Relaxed structures: PtSi on AlGaSb2(001)

The contact is strained to fit the semiconductor's face, in one or more orientations, and the learned potential PET-MAD chose the terminations. DFT then relaxed each cell, with the semiconductor's middle held.

A periodic cell with two interfaces (Al32Ga24Pt60Sb53Si50), relaxed in r2SCAN:
219
Lattice="4.3582 4.3582 0 -13.0747 13.0747 0 0.458 2.3242 42.2997" pbc="T T T"
Sb -2.179 4.358 0
Sb 2.179 4.358 0
Sb -6.537 8.716 0
Sb -2.179 8.716 0
Sb -10.896 13.075 0
Sb -6.537 13.075 0
Al -2.179 6.537 1.544
Al 2.179 6.537 1.544
Al -6.537 10.896 1.544
Al -2.179 10.896 1.544
Al -10.896 15.254 1.544
Al -6.537 15.254 1.544
Sb 0 2.179 3.088
Sb -4.358 6.537 3.088
Sb 0 6.537 3.088
Sb -8.716 10.896 3.088
Sb -4.358 10.896 3.088
Sb -8.716 15.254 3.088
Ga 0 4.358 4.62
Ga -4.358 8.716 4.62
Ga 0 8.716 4.62
Ga -8.716 13.075 4.62
Ga -4.358 13.075 4.62
Ga -8.716 17.433 4.62
Sb -2.179 4.358 6.152
Sb 2.179 4.358 6.152
Sb -6.537 8.717 6.152
Sb -2.179 8.716 6.152
Sb -10.896 13.075 6.152
Sb -6.537 13.075 6.152
Al -2.179 6.529 7.68
Al 2.26 6.537 7.698
Al -6.517 10.881 7.692
Al -2.166 10.896 7.696
Al -10.915 15.258 7.737
Al -6.6 15.269 7.693
Sb 0.043 6.525 9.141
Sb -4.339 6.43 9.232
Sb -8.748 10.892 9.164
Sb -4.34 10.897 9.252
Sb -8.745 15.323 9.307
Sb 0.014 2.222 9.361
Ga -4.327 8.638 10.692
Ga -8.689 13.049 10.696
Ga -4.468 13.123 10.746
Ga 0.062 4.501 10.818
Ga 0.044 8.579 10.777
Ga -8.843 17.488 10.963
Sb -6.571 8.711 12.113
Sb -2.16 4.464 12.335
Sb -2.113 8.462 12.287
Sb -10.793 13.056 12.283
Sb -6.624 12.923 12.399
Sb 2.047 4.438 12.559
Al -2.246 10.806 13.47
Al -1.233 2.391 13.735
Al -7.358 15.177 13.669
Al -10.732 15.165 13.904
Al -2.845 6.603 14.162
Al -5.284 9.202 14.387
Al -8.133 11.675 14.417
Pt -10.402 12.529 14.993
Pt -2.458 4.316 15.114
Pt -1.156 8.233 15.25
Pt 1.582 5.602 15.335
Pt -5.024 6.88 15.316
Pt -7.687 9.479 15.3
Pt -6.294 13.409 15.28
Pt -8.898 16.112 15.328
Pt 0.375 1.648 15.361
Pt -3.705 10.787 15.454
Si -0.717 5.927 15.891
Si -8.581 13.874 16.012
Si -5.994 11.095 16.147
Si 1.881 3.351 16.177
Si -3.327 8.52 16.183
Si 2.935 6.854 16.81
Si 0.288 9.355 16.869
Si -2.322 11.986 17.048
Si -4.925 14.495 16.966
Si -7.553 17.291 16.97
Pt -1.716 4.677 17.845
Pt -9.578 12.407 17.762
Pt 1.316 5.014 18.047
Pt -4.328 7.187 18.013
Pt -1.243 7.591 18.011
Pt -6.492 12.751 18.033
Pt -9.137 15.489 18.043
Pt 0.834 2.05 18.062
Pt -6.921 9.822 18.078
Pt -3.873 10.212 18.159
Si 3.521 4.73 18.939
Si 0.959 7.324 18.87
Si -6.938 15.106 18.879
Si -1.651 9.878 18.959
Si -4.295 12.53 18.996
Si -0.078 3.925 19.674
Si -2.629 6.519 19.7
Si -7.95 11.728 19.663
Si -10.506 14.353 19.653
Si -5.274 9.097 19.769
Pt -2.386 4.293 20.626
Pt -10.28 12.146 20.577
Pt 0.22 1.731 20.714
Pt 1.531 5.67 20.747
Pt -4.996 6.895 20.712
Pt -8.937 16.138 20.745
Pt -1.062 8.278 20.785
Pt -7.635 9.55 20.75
Pt -3.698 10.874 20.837
Pt -6.331 13.507 20.755
Si -8.544 13.77 21.644
Si 1.945 3.332 21.696
Si -0.67 5.941 21.697
Si -3.255 8.536 21.744
Si -5.908 11.17 21.724
Si 2.904 6.726 22.444
Si -7.518 17.165 22.419
Si 0.318 9.332 22.465
Si -2.294 11.942 22.491
Si -4.947 14.569 22.453
Pt -1.708 4.565 23.409
Pt -4.319 7.174 23.447
Pt -6.947 9.787 23.439
Pt -9.545 12.423 23.394
Pt -12.18 14.995 23.406
Pt 1.287 4.969 23.462
Pt -1.321 7.571 23.523
Pt -6.532 12.813 23.479
Pt -9.161 15.427 23.451
Pt -3.91 10.198 23.552
Si 3.495 4.697 24.439
Si -6.943 15.167 24.417
Si 0.893 7.338 24.46
Si -1.701 9.926 24.516
Si -4.334 12.525 24.485
Si -0.072 3.913 25.198
Si -5.274 9.136 25.248
Si -7.907 11.745 25.195
Si -10.5 14.342 25.164
Si -2.669 6.534 25.26
Pt 0.286 1.683 26.134
Pt 1.605 5.625 26.145
Pt -7.565 9.534 26.144
Pt -10.226 12.142 26.137
Pt -8.847 16.05 26.14
Pt -2.36 4.31 26.179
Pt -4.962 6.955 26.193
Pt -0.989 8.233 26.231
Pt -6.236 13.453 26.151
Pt -3.583 10.843 26.27
Si 1.985 3.315 27.091
Si -5.853 11.158 27.149
Si -0.62 5.904 27.198
Si -8.474 13.752 27.171
Si -3.197 8.555 27.282
Si 2.885 6.708 27.937
Si -5.039 14.596 27.996
Si -7.631 17.194 27.973
Si 0.27 9.333 28.056
Si -2.398 12.066 28.083
Pt 1.356 4.983 28.842
Pt -9.714 12.49 28.849
Pt -6.579 12.882 28.845
Pt -9.32 15.57 28.832
Pt -1.743 4.578 28.925
Pt -4.45 7.269 28.934
Pt -7.193 10.024 28.908
Pt -12.301 15.103 28.889
Pt -1.394 7.628 28.969
Pt -4.097 10.488 28.988
Al -1.839 9.906 29.843
Al -7.167 15.024 29.801
Al -9.502 17.809 29.999
Al -4.394 12.746 30.109
Sb 0.914 7.211 30.292
Al -2.757 6.262 30.542
Al 0.035 3.877 30.577
Al -7.852 11.814 30.629
Sb -5.365 9.046 30.782
Sb -10.622 14.792 30.97
Sb -6.047 16.351 31.713
Sb -1.531 10.288 32.42
Sb -9.224 17.569 32.863
Sb 0.957 9.044 32.994
Sb -4.486 13.128 32.964
Sb 0.863 4.455 33.12
Sb -7.411 13.042 33.065
Sb -3.691 8.729 33.216
Ga 0.399 2.225 34.546
Ga 0.468 6.76 34.542
Ga -8.286 15.383 34.462
Ga -8.236 10.965 34.57
Ga -3.95 11.02 34.587
Ga -3.861 6.596 34.758
Sb -1.721 6.682 36.148
Sb 2.637 6.682 36.148
Sb -6.079 11.041 36.148
Sb -1.721 11.041 36.148
Sb -10.438 15.399 36.148
Sb -6.079 15.399 36.148
Al -1.721 4.503 37.692
Al 2.637 4.503 37.692
Al -6.079 8.862 37.692
Al -1.721 8.862 37.692
Al -10.438 13.22 37.692
Al -6.079 13.22 37.692
Sb 0.458 4.503 39.236
Sb -3.9 8.862 39.236
Sb 0.458 8.862 39.236
Sb -8.258 13.22 39.236
Sb -3.9 13.22 39.236
Sb -8.258 17.578 39.236
Ga 0.458 2.324 40.768
Ga -3.9 6.683 40.768
Ga 0.458 6.682 40.768
Ga -8.258 11.041 40.768
Ga -3.9 11.041 40.768
Ga -8.258 15.399 40.768

A periodic cell with two interfaces (Al30Ga24Pt55Sb48Si45), relaxed in r2SCAN:
202
Lattice="-8.7165 0 0 -4.3582 -13.0747 0 -3.8958 -5.8354 38.7574" pbc="T T T"
Sb -10.896 -8.716 0
Sb -6.537 -8.716 0
Sb -6.537 -4.358 0
Sb -2.179 -4.358 0
Sb -6.537 0 0
Sb -2.179 0 0
Al -10.896 -10.896 1.544
Al -6.537 -10.896 1.544
Al -10.896 -6.537 1.544
Al -6.537 -6.537 1.544
Al -6.537 -2.179 1.544
Al -2.179 -2.179 1.544
Sb -8.717 -10.896 3.088
Sb -4.358 -10.896 3.088
Sb -8.717 -6.537 3.088
Sb -4.358 -6.537 3.088
Sb -8.717 -2.179 3.088
Sb -4.358 -2.179 3.088
Ga -13.075 -13.075 4.62
Ga -8.716 -13.075 4.62
Ga -8.716 -8.716 4.62
Ga -4.358 -8.716 4.62
Ga -8.717 -4.358 4.62
Ga -4.358 -4.358 4.62
Sb -10.896 -13.075 6.152
Sb -6.537 -13.075 6.152
Sb -10.896 -8.717 6.152
Sb -6.537 -8.717 6.152
Sb -6.537 -4.358 6.152
Sb -2.179 -4.358 6.152
Al -10.873 -10.914 7.629
Al -6.442 -10.889 7.614
Al -6.546 -6.542 7.732
Al -2.167 -2.213 7.747
Al -10.97 -6.538 7.756
Al -6.545 -2.159 7.753
Sb -8.649 -10.918 9.01
Sb -4.297 -11.017 9.184
Sb -8.746 -6.453 9.257
Sb -4.359 -2.227 9.285
Sb -4.431 -6.494 9.412
Sb -8.716 -2.152 9.39
Ga -8.109 -13.017 10.542
Ga -8.491 -8.773 10.583
Ga -4.377 -8.851 10.712
Ga -13.536 -13.044 10.91
Ga -8.602 -4.297 11.042
Ga -4.664 -4.278 11.075
Sb -10.703 -9.4 12.047
Sb -6.482 -9.811 12.139
Sb -10.235 -12.737 12.241
Sb -2.257 -4.275 12.418
Pt -6.667 -12.629 12.491
Sb -7.555 -6.478 12.634
Pt -6.578 -3.992 12.809
Pt -12.679 -12.609 13.248
Sb -9.43 -15.059 13.62
Al -6.748 -14.908 13.571
Al -3.714 -7.878 13.612
Al -5.141 -5.554 14.002
Pt -6.044 -8.017 14.271
Al -10.939 -11.121 14.444
Al -8.065 -9.784 14.442
Pt -8.699 -12.145 14.498
Al -12.536 -14.656 14.648
Pt -2.725 -5.813 14.582
Si -5.892 -12.641 14.747
Pt -10.323 -8.699 14.673
Si -9.118 -6.436 14.665
Si -7.173 -3.873 15.228
Pt -6.033 -14.731 16.039
Pt -12.233 -12.486 16.07
Pt -10.398 -14.844 16.155
Pt -6.931 -11.13 16.343
Pt -3.856 -8.215 16.258
Pt -8.125 -8 16.333
Pt -9.245 -4.606 16.253
Pt -5.076 -4.609 16.33
Si -4.715 -10.422 16.402
Si -5.928 -6.921 16.407
Si -9.81 -12.369 16.654
Si -8.184 -15.522 16.881
Si -2.774 -5.584 16.945
Si -10.359 -8.954 17.087
Si -6.912 -13.128 17.699
Si -9.051 -6.349 17.868
Si -10.129 -3.133 17.911
Si -7.972 -9.768 17.975
Si -11.402 -15.075 18.288
Si -12.323 -11.813 18.354
Pt -9.123 -13.884 18.542
Si -4.743 -8.422 18.487
Si -5.922 -5.113 18.495
Pt -10.152 -10.822 18.617
Pt -13.447 -13.926 18.749
Pt -11.271 -7.321 18.682
Pt -3.662 -4.158 18.736
Pt -5.682 -10.653 18.815
Pt -6.876 -7.406 18.807
Pt -8.046 -4.172 18.845
Pt -6.944 -13.014 20.239
Pt -10.198 -16.098 20.296
Pt -9.09 -6.434 20.341
Pt -10.247 -3.116 20.339
Pt -11.241 -12.875 20.367
Pt -7.987 -9.728 20.358
Pt -12.27 -9.575 20.36
Pt -4.71 -6.335 20.385
Si -8.018 -15.166 20.469
Si -9.02 -11.939 20.557
Si -10.084 -8.641 20.553
Si -11.211 -5.365 20.6
Si -13.439 -13.869 21.149
Si -5.737 -10.626 21.187
Si -6.875 -7.345 21.219
Si -7.977 -4.089 21.18
Si -11.062 -14.635 22.026
Si -5.558 -4.787 22.02
Si -12.073 -11.36 22.072
Si -4.46 -8.102 22.063
Si -7.759 -13.329 22.629
Si -8.855 -10.081 22.729
Si -9.932 -6.787 22.685
Si -2.357 -3.542 22.697
Pt -13.186 -15.659 22.772
Pt -8.885 -15.564 22.838
Pt -5.526 -12.347 22.824
Pt -6.631 -9.146 22.844
Pt -9.911 -12.342 22.924
Pt -11.002 -9.086 22.892
Pt -7.71 -5.792 22.863
Pt -3.341 -5.782 22.968
Pt -6.522 -14.588 24.327
Pt -11.152 -14.61 24.44
Pt -5.559 -4.761 24.432
Pt -12.12 -11.426 24.525
Pt -7.749 -11.366 24.481
Pt -4.552 -8.146 24.47
Pt -8.738 -7.955 24.46
Pt -9.867 -4.654 24.56
Si -6.554 -6.988 24.829
Si -12.033 -16.774 24.865
Si -5.525 -10.354 24.877
Si -13.191 -13.536 25.03
Si -8.602 -15.529 25.221
Si -10.915 -8.816 25.233
Si -9.91 -12.246 25.445
Si -3.342 -5.646 25.417
Si -7.431 -13.26 26.203
Si -8.46 -9.599 26.336
Si -9.783 -6.319 26.461
Al -15.026 -16.03 26.706
Pt -9.641 -14.138 26.797
Si -6.353 -5.245 26.808
Pt -10.672 -10.442 26.871
Pt -11.888 -7.504 26.891
Pt -4.297 -4.071 26.907
Pt -6.584 -10.973 26.994
Pt -7.593 -7.278 26.998
Al -11.972 -14.957 27.088
Al -12.893 -11.383 27.106
Al -5.536 -8.643 27.146
Pt -8.523 -4.272 27.08
Pt -14.039 -13.6 27.349
Al -10.336 -12.393 28.409
Al -10.49 -8.724 28.627
Sb -7.853 -12.133 29.342
Sb -9.055 -16.666 29.451
Sb -4.222 -7.979 29.519
Sb -12.089 -16.855 29.589
Sb -8.188 -7.958 29.558
Sb -12.635 -12.654 29.658
Ga -8.23 -14.428 30.9
Ga -12.654 -10.28 31.014
Ga -3.944 -5.744 31.003
Ga -8.197 -10.186 31.068
Ga -8.248 -5.875 31.126
Ga -12.624 -14.767 31.168
Sb -14.791 -14.552 32.605
Sb -10.433 -14.552 32.605
Sb -10.433 -10.194 32.605
Sb -6.075 -10.194 32.605
Sb -10.433 -5.835 32.605
Sb -6.075 -5.835 32.605
Al -14.791 -16.731 34.149
Al -10.433 -16.731 34.149
Al -10.433 -12.373 34.149
Al -6.075 -12.373 34.149
Al -10.433 -8.014 34.149
Al -6.075 -8.014 34.149
Sb -12.612 -16.731 35.694
Sb -8.254 -16.731 35.694
Sb -12.612 -12.373 35.694
Sb -8.254 -12.373 35.694
Sb -12.612 -8.014 35.694
Sb -8.254 -8.014 35.694
Ga -12.612 -14.552 37.226
Ga -8.254 -14.552 37.226
Ga -12.612 -10.194 37.226
Ga -8.254 -10.194 37.226
Ga -8.254 -5.835 37.226
Ga -3.896 -5.835 37.226
